Relaxed surfaces of Zr3GeN (Cmcm)

Miller indices refer to the conventional cell with roughly a = 3.5 Å, b = 11.2 Å, c = 8.7 Å. A slab's termination, or an adsorbate's site, needn't be the most stable one. Unless it was free, the lattice is the bulk crystal's, which may come from another functional.

A (110) slab (6 Ge, 6 N and 18 Zr atoms), relaxed in RPBE:
30
Lattice="5.9049 0 0 0 8.7161 0 0 0 24.2117" pbc="T T F"
Ge 1.945 2.179 7.704
Zr 0.724 4.776 7.727
Zr 0.724 8.298 7.727
Zr 4.266 6.537 8.64
N 4.872 4.381 8.821
N 4.872 8.693 8.821
Zr 5.391 2.179 9.014
Ge 1.71 6.537 9.541
Zr 2.917 0.472 9.892
Zr 2.917 3.886 9.892
Zr 5.714 4.811 10.938
Zr 5.714 8.263 10.938
Ge 1.063 2.179 11.247
Zr 3.226 6.537 11.907
N 3.807 0 12.106
N 3.807 4.358 12.106
Zr 4.389 2.179 12.304
Ge 0.647 6.537 12.965
Zr 1.901 0.453 13.274
Zr 1.901 3.905 13.274
Zr 4.698 4.83 14.319
Zr 4.698 8.244 14.319
Ge 0 2.179 14.671
Zr 2.224 6.537 15.198
N 2.743 0.023 15.391
N 2.743 4.335 15.391
Zr 3.349 2.179 15.571
Zr 0.986 0.418 16.485
Zr 0.986 3.94 16.485
Ge 5.67 6.537 16.508

A (110) slab with H added as an adsorbate (6 Ge, 1 H, 6 N and 18 Zr atoms), relaxed in RPBE with the first 18 atoms held:
31
Lattice="5.9049 0 0 0 8.7161 0 0 0 24.2117" pbc="T T F"
Ge 1.945 2.179 6.454
Zr 0.724 4.776 6.477
Zr 0.724 8.298 6.477
Zr 4.266 6.537 7.39
N 4.872 4.381 7.571
N 4.872 8.693 7.571
Zr 5.391 2.179 7.764
Ge 1.71 6.537 8.291
Zr 2.917 0.472 8.642
Zr 2.917 3.886 8.642
Zr 5.714 4.811 9.688
Zr 5.714 8.263 9.688
Ge 1.063 2.179 9.997
Zr 3.226 6.537 10.657
N 3.807 0 10.856
N 3.807 4.358 10.856
Zr 4.389 2.179 11.054
Ge 0.647 6.537 11.715
Zr 1.9 0.454 12.027
Zr 1.9 3.904 12.027
Zr 4.695 4.824 13.077
Zr 4.695 8.251 13.077
Ge 5.896 2.179 13.416
Zr 2.219 6.537 13.959
N 2.74 0.028 14.148
N 2.74 4.33 14.148
Zr 3.349 2.179 14.323
Zr 0.974 0.409 15.246
Zr 0.974 3.949 15.246
Ge 5.67 6.537 15.248
H 1.966 2.179 15.966
